Relaxed structures from a DFT study of the aqueous cleavage of the Si-N bond of Si(NHSiH3)2(NH2)-NHSiH3 (a cluster model of silicon nitride) by H3PO4; 3 further explicit waters

They can include metastable forms and fragments. Learned potentials proposed many of the starting structures.

The reactants' complex (23 H, 4 N, 7 O, 1 P and 4 Si atoms, singlet), relaxed in B3LYP-D4 in a continuum of water:
39
pbc="F F F"
N 1.405 -1.164 -1.415
Si 0.84 0.572 -1.413
N -0.084 0.791 -0.008
Si 0.273 1.829 1.335
N -0.123 0.814 -2.79
Si -1.725 1.492 -2.817
N 2.253 1.517 -1.422
Si 2.494 3.01 -2.278
O -0.176 -2.589 1.666
P -1.218 -2.648 0.581
O -2.143 -1.349 0.601
O -0.748 -2.811 -0.835
O -2.187 -3.865 1.005
O -2.851 -0.416 2.948
O 2.362 -1.707 1.204
O -0.44 -1.154 3.93
H 0.593 -1.829 -1.333
H 1.951 -1.422 -2.245
H -0.884 0.164 0.136
H 1.442 1.358 2.125
H -0.92 1.849 2.214
H 0.57 3.206 0.871
H 0.269 0.571 -3.702
H -2.133 1.584 -4.238
H -1.755 2.845 -2.208
H -2.696 0.643 -2.083
H 3.037 1.208 -0.844
H 3.627 3.721 -1.64
H 2.813 2.796 -3.714
H 1.269 3.842 -2.205
H -2.905 -4.034 0.372
H -2.44 -1.018 1.51
H 1.983 -1.359 -0.565
H -2.887 0.551 2.882
H -2.011 -0.611 3.44
H 2.469 -0.883 1.702
H 1.445 -2.016 1.415
H -0.312 -1.73 3.132
H -0.457 -1.761 4.685

The products' complex (23 H, 4 N, 7 O, 1 P and 4 Si atoms, singlet), relaxed in B3LYP-D4 in a continuum of water:
39
pbc="F F F"
N -1.4 1.217 2.907
Si -0.629 0.346 1.279
N -1.952 1.229 0.314
Si -1.524 2.871 -0.319
N 0.837 1.204 1.538
Si 2.288 1.029 0.6
N 2.642 -1.642 -3.432
Si 3.842 -1.93 -2.188
O -0.234 -2.445 -1.568
P -0.471 -0.955 -1.56
O -1.887 -0.477 -1.792
O 0.453 -0.268 -2.661
O 0.032 -0.35 -0.186
O -1.129 -1.065 1.969
O -4.26 1.091 2.043
O -0.447 -3.457 0.879
H -2.406 1.028 2.999
H -0.95 0.842 3.748
H -2.847 1.262 0.846
H -1.252 3.737 0.845
H -2.695 3.347 -1.082
H -0.342 2.704 -1.181
H 0.932 1.79 2.364
H 3.3 1.896 1.265
H 2.819 -0.354 0.595
H 2.154 1.492 -0.8
H 2.209 -2.49 -3.809
H 4.981 -2.77 -2.647
H 4.364 -0.611 -1.765
H 3.169 -2.616 -1.063
H -2.141 0.616 -0.529
H -1.29 2.235 2.949
H 1.295 -0.788 -2.904
H 0.436 -3.718 1.183
H -0.865 -1.918 1.538
H -4.818 0.323 1.846
H -4.872 1.843 2.073
H -0.321 -3.153 -0.064
H 2.979 -1.096 -4.229

An intermediate (23 H, 4 N, 7 O, 1 P and 4 Si atoms, singlet), relaxed in B3LYP-D4 in a continuum of water:
39
pbc="F F F"
N 0.956 1.14 -1.58
Si 0.605 0.13 0.078
N -0.042 1.518 0.864
Si -0.114 3.206 0.469
N 2.278 -0.314 0.214
Si 3.389 0.162 1.452
N 0.136 -0.989 1.671
Si 0.813 -2.658 1.672
O -2.105 0.455 -1.922
P -1.579 -1.048 -1.78
O -1.096 -1.485 -3.132
O -2.607 -1.904 -1.091
O -0.321 -0.933 -0.81
O -2.774 -1.083 1.451
O 1.544 -0.984 -3.49
O -3.436 1.282 0.229
H 1.662 1.877 -1.491
H 1.31 0.482 -2.301
H -0.454 1.343 1.78
H -0.956 3.471 -0.727
H 1.236 3.753 0.174
H -0.688 3.909 1.639
H 2.737 -0.51 -0.679
H 3.985 1.507 1.222
H 2.657 0.203 2.741
H 4.502 -0.815 1.537
H -0.902 -1.032 1.713
H -0.122 -3.503 2.451
H 0.925 -3.162 0.294
H 2.125 -2.608 2.347
H -4.392 1.321 0.073
H 0.419 -0.519 2.539
H 0.115 1.559 -1.991
H -3.367 -1.605 2.01
H -3.3 0.489 0.802
H 0.578 -1.209 -3.437
H 1.693 -0.724 -4.41
H -2.781 -1.513 0.551
H -2.628 0.79 -1.131

An intermediate (23 H, 4 N, 7 O, 1 P and 4 Si atoms, singlet), relaxed in B3LYP-D4 in a continuum of water:
39
pbc="F F F"
N -3.534 1.373 0.678
Si -1.702 0.522 0.4
N -1.563 1.402 -1.08
Si -0.397 1.196 -2.342
N -2.446 -1.021 0.603
Si -1.784 -2.602 0.366
N -1.111 1.355 1.86
Si -0.511 2.999 1.77
O -0.093 -0.275 0.049
P 1.257 -0.512 0.766
O 2.268 0.609 0.316
O 1.819 -1.875 0.528
O 0.993 -0.221 2.291
O 3.782 -0.192 -1.644
O 4.573 -2.042 0.282
O 1.916 -2.201 -2.269
H -3.946 1.129 1.585
H -3.506 2.397 0.649
H -2.327 2.025 -1.335
H -0.321 -0.196 -2.854
H 0.972 1.624 -1.974
H -0.855 2.06 -3.464
H -3.442 -1.037 0.816
H -1.179 -2.796 -0.974
H -0.771 -2.97 1.384
H -2.923 -3.549 0.499
H -1.747 1.238 2.655
H 0.65 3.032 0.856
H -1.537 3.956 1.275
H -0.098 3.414 3.132
H 0.188 0.411 2.351
H 2.852 0.359 -0.482
H -4.212 1.083 -0.035
H 3.149 -0.799 -2.092
H 4.3 -0.811 -1.078
H 4.811 -2.929 -0.027
H 3.599 -2.076 0.435
H 1.069 -1.868 -2.602
H 1.807 -2.211 -1.291

A reactant or product on its own (12 H, 3 N, 4 O, 1 P and 3 Si atoms, singlet), relaxed in B3LYP-D4 in a continuum of water:
23
pbc="F F F"
N -0.326 -2.069 -0.754
Si 0.088 -0.309 -0.423
N 1.754 -0.316 -0.171
Si 2.819 1.061 -0.054
N -0.448 0.729 -1.632
Si -1.931 1.651 -1.666
O -0.881 -0.006 0.866
P -1.142 -0.815 2.251
O -2.441 -0.342 2.801
O 0.088 -0.339 3.178
O -0.902 -2.268 1.971
H -0.5 -2.519 0.175
H 0.403 -2.599 -1.249
H 2.182 -1.219 0.047
H 3.6 0.99 1.204
H 1.969 2.273 -0.062
H 3.765 1.114 -1.195
H 0.167 0.847 -2.439
H -2.093 2.163 -3.046
H -1.892 2.793 -0.721
H -3.078 0.785 -1.306
H -0.007 0.565 3.523
H -1.194 -2.172 -1.298
